Relaxed crystal structures

Cs2NiO3 (C2/m), relaxed in r2SCAN:
{"group": "C2/m", "cell": {"a": 11.447, "b": 6.772, "c": 7.849, "beta": 104.26}, "sites": [["Cs", "2a", 0, 0, 0], ["Cs", "2c", 0, 0, 0.5], ["Cs", "4i", 0.1672, 0.5, 0.7404], ["Ni", "4i", 0.1662, 0.5, 0.2475], ["O", "8j", 0.1045, 0.283, 0.2948], ["O", "4i", 0.2888, 0.5, 0.1597]]}

RbNi2O4 (P21/m), relaxed in r2SCAN:
{"group": "P2_1/m", "cell": {"a": 5.041, "b": 5.567, "c": 6.719, "beta": 102.85}, "sites": [["Rb", "2e", 0.7065, 0.25, 0.4982], ["Ni", "2a", 0, 0, 0], ["Ni", "2e", 0.4993, 0.25, -0.0014], ["O", "4f", 0.3677, -0.0002, 0.1398], ["O", "2e", 0.9104, 0.25, 0.1567], ["O", "2e", 0.0979, 0.25, 0.8448]]}

RbNiSnO4 (P21/m), relaxed in r2SCAN:
{"group": "P2_1/m", "cell": {"a": 5.336, "b": 6.002, "c": 6.816, "beta": 102.46}, "sites": [["Rb", "2e", 0.6861, 0.25, 0.4954], ["Sn", "2a", 0, 0, 0], ["Ni", "2e", 0.4973, 0.25, -0.0035], ["O", "4f", 0.3929, 0.0013, 0.144], ["O", "2e", 0.8907, 0.25, 0.1661], ["O", "2e", 0.1097, 0.25, 0.8307]]}
